Relaxed point defects in FeSi2 (P4/mmm)

Each is one defect in a periodic cell, named by the atoms that it adds and removes. Nearby atoms may have rearranged, and its site needn't be the most stable one. Unless it was free, the lattice is the bulk crystal's, which may come from another functional.

One Fe vacancy (Fe17Si36, net moment 0.5 μB), relaxed in r2SCAN:
53
Lattice="0 8.0512 -5.1016 8.0512 0 -5.1016 0 -8.0512 -5.1016" pbc="T T T"
Si 6.709 -4.031 -11.582
Si 4.021 -1.342 -11.582
Si 6.707 -1.345 -11.599
Si 4.021 1.342 -11.582
Si 6.707 1.345 -11.599
Si 6.709 4.031 -11.582
Fe 5.363 -2.688 -10.203
Fe 2.7 0 -10.203
Fe 5.383 0 -10.203
Fe 5.363 2.688 -10.203
Si 6.784 -6.784 -8.853
Si 1.267 -1.267 -8.853
Si 1.267 1.267 -8.853
Si 6.784 6.784 -8.853
Si 4.026 -4.026 -8.825
Si 6.709 -4.031 -8.824
Si 4.021 -1.342 -8.824
Si 6.707 -1.345 -8.807
Si 4.021 1.342 -8.824
Si 6.707 1.345 -8.807
Si 4.026 4.026 -8.825
Si 6.709 4.031 -8.824
Si 1.267 -6.784 -6.452
Si 1.342 -4.031 -6.48
Si 4.026 -4.026 -6.48
Si 1.345 -1.345 -6.498
Si 4.031 -1.342 -6.48
Si 6.784 -1.267 -6.452
Si 1.345 1.345 -6.498
Si 4.031 1.342 -6.48
Si 6.784 1.267 -6.452
Si 1.342 4.031 -6.48
Si 4.026 4.026 -6.48
Si 1.267 6.784 -6.452
Fe 0 -5.351 -5.102
Fe 2.674 -5.378 -5.102
Fe 0 -2.668 -5.102
Fe 2.688 -2.688 -5.102
Fe 5.378 -2.674 -5.102
Fe 0 0 -5.102
Fe 2.668 0 -5.102
Fe 5.351 0 -5.102
Fe 0 2.668 -5.102
Fe 2.688 2.688 -5.102
Fe 5.378 2.674 -5.102
Fe 0 5.351 -5.102
Fe 2.674 5.378 -5.102
Si 1.342 -4.031 -3.723
Si 1.345 -1.345 -3.706
Si 4.031 -1.342 -3.723
Si 1.345 1.345 -3.706
Si 4.031 1.342 -3.723
Si 1.342 4.031 -3.723

One Si vacancy (Fe18Si35), relaxed in r2SCAN:
53
Lattice="0 8.0512 -5.1016 8.0512 0 -5.1016 0 -8.0512 -5.1016" pbc="T T T"
Si 8.048 1.342 -13.512
Si 6.711 -4.031 -11.565
Si 4.033 -1.342 -11.582
Si 6.722 -1.328 -11.565
Si 4.052 1.342 -11.599
Si 6.734 1.342 -11.551
Si 6.722 4.013 -11.565
Fe 2.733 -0.035 -10.268
Fe 8.049 -5.345 -10.217
Fe 5.366 -2.669 -10.196
Fe 8.049 -2.687 -10.17
Fe 5.386 0.004 -10.185
Fe 5.386 2.681 -10.185
Fe 5.366 5.353 -10.196
Fe 8.049 5.371 -10.17
Fe 8.049 -0.008 -10.112
Fe 8.049 2.692 -10.112
Si 6.692 -4.127 -8.822
Si 4.039 -4.039 -8.821
Si 6.7 -1.371 -8.794
Si 4.008 -1.328 -8.821
Si 1.356 -1.239 -8.822
Si 3.918 1.342 -8.838
Si 6.681 1.342 -8.764
Si 4.008 4.013 -8.821
Si 6.7 4.056 -8.794
Si 6.692 6.812 -8.822
Si 1.337 -4.031 -6.463
Si 4.033 -4.025 -6.481
Si 1.326 -1.328 -6.463
Si 4.013 -1.341 -6.481
Si 6.711 -1.336 -6.464
Si 3.995 1.342 -6.497
Si 1.326 4.012 -6.463
Si 4.013 4.026 -6.481
Si 1.337 6.715 -6.463
Si 1.355 -6.709 -6.415
Si 1.313 1.342 -6.45
Si 6.692 1.342 -6.416
Fe 2.733 -5.332 -5.167
Fe 5.314 -0.035 -5.168
Fe 5.314 2.72 -5.168
Fe 2.682 -2.668 -5.094
Fe 2.661 0.004 -5.083
Fe 8.049 -0.022 -5.116
Fe 2.661 2.681 -5.083
Fe 2.682 5.353 -5.094
Si 1.356 -4.127 -3.721
Si 1.347 -1.371 -3.692
Si 4.039 -1.328 -3.72
Si 1.365 1.342 -3.662
Si 4.129 1.342 -3.737
Si 1.347 4.055 -3.692
